Relaxed crystal structures

Rb2TlSb3 (R3m), relaxed in r2SCAN+rVV10:
{"group": "R3m", "cell": {"a": 6.701, "c": 16.995}, "sites": [["Rb", "3a", 0, 0, 0.5], ["Rb", "3a", 0, 0, 0.7546], ["Tl", "3a", 0, 0, 0.1303], ["Sb", "9b", 0.1428, 0.8572, 0.9636]]}

RbSnSb (Imm2), relaxed in r2SCAN+rVV10:
{"group": "Imm2", "cell": {"a": 6.935, "b": 6.651, "c": 9.603}, "sites": [["Rb", "2a", 0, 0, 0.5], ["Rb", "2b", 0, 0.5, 0.2542], ["Sn", "4c", 0.2164, 0, 0.1068], ["Sb", "4d", 0, 0.2159, 0.888]]}

RbPbSb (P-4m2), relaxed in r2SCAN+rVV10:
{"group": "P-4m2", "cell": {"a": 6.883, "c": 9.748}, "sites": [["Rb", "1b", 0.5, 0.5, 0], ["Rb", "1d", 0, 0, 0.5], ["Rb", "2g", 0, 0.5, 0.2726], ["Pb", "4j", 0.2706, 0, 0.1294], ["Sb", "4k", 0.2085, 0.5, 0.651]]}

RbPbSb (P63mc), relaxed in r2SCAN+rVV10:
{"group": "P6_3mc", "cell": {"a": 4.569, "c": 13.173}, "sites": [["Pb", "2a", 0, 0, 0], ["Sb", "2b", "1/3", "2/3", 0.1087], ["Rb", "2b", "1/3", "2/3", 0.7937]]}

RbPbSb (Pnma), relaxed in r2SCAN+rVV10:
{"group": "Pnma", "cell": {"a": 8.598, "b": 4.782, "c": 11.221}, "sites": [["Rb", "4c", 0.4802, 0.25, 0.8129], ["Pb", "4c", 0.852, 0.25, 0.0712], ["Sb", "4c", 0.2096, 0.25, 0.0932]]}
